Relaxed structures: Pnma Cr3C2(001) on F-43m GaP(110)

4 cells of Cr3C2(001) on 3 of GaP(110), with [100] along [001]; the film is strained by +3.3% and +0.0% in the plane and −1.3% along its normal. The learned potential PET-MAD placed the film on the substrate, for up to three pairs of terminations. DFT then relaxed up to 6 Å on each side of the interface, with the rest of the substrate held and the rest of the film rigid, and the same atoms of each slab alone.

The interface (32 C, 48 Cr, 30 Ga and 30 P atoms), relaxed in r2SCAN+rVV10:
140
Lattice="0 5.4344 0 -11.5282 0 0 0 0 43.2" pbc="T T F"
P -7.692 1.202 7.097
P -3.849 1.202 7.097
P -0.006 1.202 7.097
Ga -9.613 2.338 7.697
Ga -5.77 2.338 7.697
Ga -1.927 2.338 7.697
Ga -7.686 0.001 9.146
Ga -3.843 0.001 9.146
Ga -0.001 0.001 9.146
P -9.609 4.078 9.232
P -5.766 4.078 9.232
P -1.923 4.078 9.232
P -7.686 1.336 11.124
P -3.843 1.336 11.124
P -0.001 1.336 11.124
Ga -9.606 2.704 11.161
Ga -5.763 2.704 11.161
Ga -1.92 2.704 11.161
Ga -7.685 0 13.06
Ga -3.843 0 13.06
Ga 0 0 13.06
P -9.607 4.076 13.06
P -5.764 4.076 13.06
P -1.921 4.076 13.06
P -7.685 1.359 14.981
P -3.843 1.359 14.981
P 0 1.359 14.981
Ga -9.607 2.717 14.981
Ga -5.764 2.717 14.981
Ga -1.921 2.717 14.981
Ga -7.685 0 16.902
Ga -3.843 0 16.902
Ga 0 0 16.902
P -9.607 4.076 16.902
P -5.764 4.076 16.902
P -1.921 4.076 16.902
P -7.685 1.359 18.824
P -3.843 1.359 18.824
P 0 1.359 18.824
Ga -9.607 2.717 18.824
Ga -5.764 2.717 18.824
Ga -1.921 2.717 18.824
P -9.629 4.092 20.724
P -5.741 4.092 20.724
Ga -7.685 5.367 20.665
Ga -3.81 0.026 20.777
Ga -0.033 0.026 20.777
P -1.921 4.067 20.788
P -7.685 1.254 22.549
Ga -9.555 2.684 22.58
Ga -5.815 2.684 22.58
P -3.842 1.415 22.699
P 0 1.416 22.699
Ga -1.921 2.845 22.841
Ga -7.685 0.26 24.66
Ga -11.135 0.491 24.824
Ga -4.234 0.488 24.823
P -9.261 3.417 24.792
P -6.106 3.417 24.792
P -1.92 4.157 24.869
Cr -7.683 2.575 26.35
Cr -10.482 2.525 26.465
Cr -4.884 2.526 26.465
Cr -1.919 2.573 26.532
Cr -9.174 4.895 26.56
Cr -6.194 4.896 26.559
Cr -3.324 4.708 26.696
Cr -0.515 4.707 26.696
C -3.371 1.341 26.952
C -0.468 1.341 26.952
C -9.112 1.419 27.157
C -6.255 1.419 27.157
C -7.683 4.197 27.811
C -10.57 4.128 27.883
C -4.797 4.129 27.883
C -1.919 4.091 27.992
Cr -7.683 0.728 28.242
Cr -1.919 0.668 28.225
Cr -10.599 0.694 28.254
Cr -4.768 0.694 28.254
Cr -3.366 2.777 28.589
Cr -0.473 2.777 28.589
Cr -9.126 2.895 28.566
Cr -6.241 2.895 28.566
C -9.129 0.528 29.794
C -6.238 0.528 29.794
C -3.353 0.557 29.752
C -0.486 0.557 29.752
Cr -10.558 4.424 29.994
Cr -7.683 4.42 29.969
Cr -4.809 4.424 29.994
Cr -1.919 4.419 30.005
Cr -10.552 1.726 30.524
Cr -7.683 1.716 30.516
Cr -4.815 1.726 30.524
Cr -1.919 1.715 30.529
C -9.12 3.279 30.791
C -6.247 3.279 30.791
C -3.362 3.283 30.789
C -0.476 3.283 30.789
Cr -9.124 0.077 31.934
Cr -6.242 0.077 31.934
Cr -3.361 0.077 31.934
Cr -0.478 0.077 31.934
Cr -10.566 3.432 32.303
Cr -7.684 3.432 32.303
Cr -4.802 3.432 32.303
Cr -1.92 3.432 32.303
C -10.565 1.404 32.543
C -7.683 1.404 32.543
C -4.801 1.404 32.543
C -1.919 1.404 32.543
C -9.123 3.978 33.633
C -6.241 3.978 33.633
C -3.359 3.978 33.633
C -0.477 3.978 33.633
Cr -9.125 1.966 33.879
Cr -6.243 1.966 33.879
Cr -3.361 1.966 33.879
Cr -0.479 1.966 33.879
Cr -10.564 5.354 34.083
Cr -7.682 5.354 34.083
Cr -4.8 5.354 34.083
Cr -1.918 5.354 34.083
C -10.566 2.257 35.44
C -7.684 2.257 35.44
C -4.802 2.257 35.44
C -1.92 2.257 35.44
Cr -9.124 3.776 35.625
Cr -6.242 3.776 35.625
Cr -3.36 3.776 35.625
Cr -0.478 3.776 35.625
Cr -9.126 0.926 35.99
Cr -6.244 0.926 35.99
Cr -3.361 0.926 35.99
Cr -0.479 0.926 35.99
C -10.567 5.007 36.15
C -7.685 5.007 36.15
C -4.803 5.007 36.15
C -1.921 5.007 36.15

The strained slab of Pnma Cr3C2(001) alone (32 C and 48 Cr atoms), relaxed in r2SCAN+rVV10:
80
Lattice="0 5.4344 0 -11.5282 0 0 0 0 23.04" pbc="T T F"
Cr -10.559 2.742 6.72
Cr -7.677 2.742 6.72
Cr -4.795 2.742 6.72
Cr -1.913 2.742 6.72
Cr -9.118 4.8 6.919
Cr -6.236 4.8 6.919
Cr -3.354 4.8 6.919
Cr -0.472 4.8 6.919
C -9.117 1.437 7.122
C -6.235 1.437 7.122
C -3.354 1.437 7.123
C -0.471 1.437 7.122
C -10.559 4.223 8.131
C -7.676 4.223 8.131
C -4.795 4.223 8.131
C -1.913 4.223 8.131
Cr -10.558 0.782 8.376
Cr -7.676 0.782 8.376
Cr -4.794 0.782 8.376
Cr -1.912 0.782 8.376
Cr -9.117 2.875 8.74
Cr -6.236 2.875 8.74
Cr -3.354 2.875 8.74
Cr -0.471 2.875 8.74
C -9.117 0.658 9.907
C -6.235 0.658 9.907
C -3.353 0.658 9.907
C -0.471 0.658 9.907
Cr -10.558 4.519 10.171
Cr -7.676 4.519 10.171
Cr -4.794 4.519 10.171
Cr -1.912 4.519 10.171
Cr -10.558 1.803 10.696
Cr -7.676 1.803 10.696
Cr -4.794 1.803 10.696
Cr -1.912 1.803 10.696
C -9.117 3.369 10.953
C -6.235 3.369 10.953
C -3.353 3.369 10.953
C -0.471 3.369 10.953
Cr -9.118 0.168 12.103
Cr -6.236 0.168 12.103
Cr -3.354 0.168 12.103
Cr -0.472 0.168 12.103
Cr -10.559 3.524 12.472
Cr -7.677 3.524 12.472
Cr -4.795 3.524 12.472
Cr -1.913 3.524 12.472
C -10.558 1.495 12.711
C -7.676 1.495 12.711
C -4.794 1.495 12.711
C -1.912 1.495 12.711
C -9.116 4.07 13.801
C -6.234 4.07 13.801
C -3.352 4.07 13.801
C -0.47 4.07 13.801
Cr -9.119 2.058 14.047
Cr -6.237 2.058 14.047
Cr -3.354 2.058 14.047
Cr -0.472 2.058 14.047
Cr -10.557 0.011 14.251
Cr -7.675 0.011 14.251
Cr -4.793 0.011 14.251
Cr -1.911 0.011 14.251
C -10.559 2.349 15.609
C -7.677 2.349 15.609
C -4.795 2.349 15.609
C -1.913 2.349 15.609
Cr -9.117 3.867 15.793
Cr -6.235 3.867 15.793
Cr -3.353 3.867 15.793
Cr -0.471 3.867 15.793
Cr -9.119 1.018 16.158
Cr -6.237 1.018 16.158
Cr -3.355 1.018 16.158
Cr -0.473 1.018 16.158
C -10.56 5.099 16.318
C -7.678 5.099 16.318
C -4.796 5.099 16.318
C -1.914 5.099 16.318

The interface (32 C, 48 Cr, 30 Ga and 30 P atoms), relaxed in r2SCAN+rVV10:
140
Lattice="0 5.4344 0 -11.5282 0 0 0 0 43.2" pbc="T T F"
P -7.692 1.202 7.109
P -3.849 1.202 7.109
P -0.006 1.202 7.109
Ga -9.613 2.338 7.709
Ga -5.77 2.338 7.709
Ga -1.927 2.338 7.709
Ga -7.686 0.001 9.158
Ga -3.843 0.001 9.158
Ga -0.001 0.001 9.158
P -9.609 4.078 9.244
P -5.766 4.078 9.244
P -1.923 4.078 9.244
P -7.686 1.336 11.136
P -3.843 1.336 11.136
P -0.001 1.336 11.136
Ga -9.606 2.704 11.173
Ga -5.763 2.704 11.173
Ga -1.92 2.704 11.173
Ga -7.685 0 13.072
Ga -3.843 0 13.072
Ga 0 0 13.072
P -9.607 4.076 13.072
P -5.764 4.076 13.072
P -1.921 4.076 13.072
P -7.685 1.359 14.993
P -3.843 1.359 14.993
P 0 1.359 14.993
Ga -9.607 2.717 14.993
Ga -5.764 2.717 14.993
Ga -1.921 2.717 14.993
Ga -7.685 0 16.914
Ga -3.843 0 16.914
Ga 0 0 16.914
P -9.607 4.076 16.914
P -5.764 4.076 16.914
P -1.921 4.076 16.914
P -7.685 1.359 18.836
P -3.843 1.359 18.836
P 0 1.359 18.836
Ga -9.607 2.717 18.836
Ga -5.764 2.717 18.836
Ga -1.921 2.717 18.836
P -9.606 4.096 20.739
P -1.923 4.096 20.739
Ga -7.693 0.004 20.763
Ga -3.836 0.004 20.763
Ga -0.001 0.016 20.766
P -5.764 4.073 20.767
P -0.001 1.482 22.632
Ga -5.765 2.591 22.605
P -7.717 1.324 22.71
P -3.813 1.323 22.71
Ga -9.595 2.786 22.678
Ga -1.935 2.786 22.678
Ga -0.002 0.228 24.556
P -5.766 3.762 24.578
P -9.673 4.187 24.614
P -1.859 4.186 24.615
Ga -7.594 5.358 24.634
Ga -3.938 5.357 24.634
C -0.001 1.571 26.419
C -8.611 1.612 26.515
C -2.919 1.612 26.515
Cr -10.006 2.955 26.549
Cr -1.525 2.954 26.55
C -5.765 1.591 26.591
Cr -7.122 3.032 26.578
Cr -4.408 3.032 26.578
Cr -10.068 0.317 26.96
Cr -1.462 0.317 26.96
Cr -7.215 0.407 27.049
Cr -4.316 0.407 27.049
C -8.618 4.232 27.349
C -2.912 4.231 27.35
C -0.001 4.171 27.343
C -5.765 4.304 27.361
Cr -0.001 1.934 28.494
Cr -8.67 1.955 28.568
Cr -5.765 1.966 28.598
Cr -2.861 1.955 28.568
Cr -10.091 3.997 28.788
Cr -7.196 4.022 28.813
Cr -4.335 4.022 28.814
Cr -1.439 3.997 28.787
C -10.098 0.593 29.021
C -1.433 0.593 29.021
C -7.22 0.626 29.076
C -4.311 0.626 29.076
C -8.655 3.434 30.135
C -5.766 3.436 30.145
C -2.876 3.434 30.135
C -0.001 3.423 30.122
Cr -0.001 0.033 30.346
Cr -8.664 0.035 30.361
Cr -5.766 0.041 30.371
Cr -2.867 0.035 30.361
Cr -10.097 2.086 30.696
Cr -7.222 2.095 30.714
Cr -4.309 2.095 30.714
Cr -1.434 2.086 30.696
C -10.088 5.291 31.89
C -7.206 5.291 31.89
C -4.324 5.291 31.89
C -1.442 5.291 31.89
Cr -8.649 3.724 32.131
Cr -5.766 3.724 32.131
Cr -2.884 3.724 32.131
Cr -0.002 3.724 32.131
Cr -8.647 1.035 32.651
Cr -5.765 1.035 32.651
Cr -2.883 1.035 32.651
Cr -0.001 1.035 32.651
C -10.088 2.578 32.903
C -7.206 2.578 32.903
C -4.324 2.578 32.903
C -1.442 2.578 32.903
Cr -10.088 4.793 34.076
Cr -7.206 4.793 34.076
Cr -4.324 4.793 34.076
Cr -1.442 4.793 34.076
Cr -8.647 2.717 34.483
Cr -5.765 2.717 34.483
Cr -2.883 2.717 34.483
Cr -0.001 2.717 34.483
C -8.651 0.724 34.688
C -5.769 0.724 34.688
C -2.887 0.724 34.688
C -0.005 0.724 34.688
C -10.087 3.369 35.691
C -7.205 3.369 35.691
C -4.323 3.369 35.691
C -1.441 3.369 35.691
Cr -10.094 1.282 35.925
Cr -7.212 1.282 35.925
Cr -4.33 1.282 35.925
Cr -1.448 1.282 35.925
Cr -8.646 4.668 36.101
Cr -5.764 4.668 36.101
Cr -2.881 4.668 36.101
Cr 0.001 4.668 36.101

The strained slab of Pnma Cr3C2(001) alone (32 C and 48 Cr atoms), relaxed in r2SCAN+rVV10:
80
Lattice="0 5.4344 0 -11.5282 0 0 0 0 23.04" pbc="T T F"
C -8.647 1.701 6.78
C -5.765 1.701 6.78
C -2.883 1.701 6.78
C -0.001 1.701 6.781
Cr -10.088 3.038 6.904
Cr -7.206 3.038 6.904
Cr -4.324 3.038 6.904
Cr -1.442 3.038 6.904
Cr -10.088 0.448 7.252
Cr -7.206 0.448 7.252
Cr -4.324 0.448 7.252
Cr -1.442 0.448 7.252
C -8.647 4.394 7.444
C -5.765 4.394 7.444
C -2.883 4.394 7.444
C -0.001 4.394 7.444
Cr -8.647 1.981 8.814
Cr -5.765 1.981 8.814
Cr -2.883 1.981 8.814
Cr -0.001 1.981 8.814
Cr -10.088 4.049 8.998
Cr -7.206 4.049 8.998
Cr -4.324 4.049 8.998
Cr -1.442 4.049 8.998
C -10.088 0.635 9.264
C -7.206 0.635 9.264
C -4.324 0.635 9.264
C -1.442 0.635 9.264
C -8.647 3.482 10.331
C -5.765 3.482 10.331
C -2.883 3.482 10.331
C -0.001 3.482 10.331
Cr -8.647 0.079 10.57
Cr -5.765 0.079 10.57
Cr -2.883 0.079 10.57
Cr -0.001 0.079 10.57
Cr -10.088 2.143 10.941
Cr -7.206 2.143 10.941
Cr -4.324 2.143 10.941
Cr -1.442 2.143 10.941
C -10.088 5.351 12.104
C -7.206 5.351 12.104
C -4.324 5.351 12.104
C -1.442 5.351 12.104
Cr -8.648 3.784 12.344
Cr -5.766 3.784 12.344
Cr -2.884 3.784 12.344
Cr -0.002 3.784 12.344
Cr -8.647 1.095 12.864
Cr -5.765 1.095 12.864
Cr -2.883 1.095 12.864
Cr -0.001 1.095 12.864
C -10.088 2.638 13.116
C -7.206 2.638 13.116
C -4.324 2.638 13.116
C -1.442 2.638 13.116
Cr -10.088 4.853 14.289
Cr -7.206 4.853 14.289
Cr -4.324 4.853 14.289
Cr -1.442 4.853 14.289
Cr -8.647 2.777 14.696
Cr -5.765 2.777 14.696
Cr -2.883 2.777 14.696
Cr -0.001 2.777 14.696
C -8.651 0.784 14.901
C -5.769 0.784 14.901
C -2.886 0.784 14.901
C -0.004 0.784 14.901
C -10.087 3.429 15.904
C -7.205 3.429 15.904
C -4.323 3.429 15.904
C -1.441 3.429 15.904
Cr -10.094 1.342 16.138
Cr -7.211 1.342 16.138
Cr -4.329 1.342 16.138
Cr -1.447 1.342 16.138
Cr -8.645 4.728 16.314
Cr -5.763 4.728 16.314
Cr -2.881 4.728 16.314
Cr 0.001 4.728 16.314
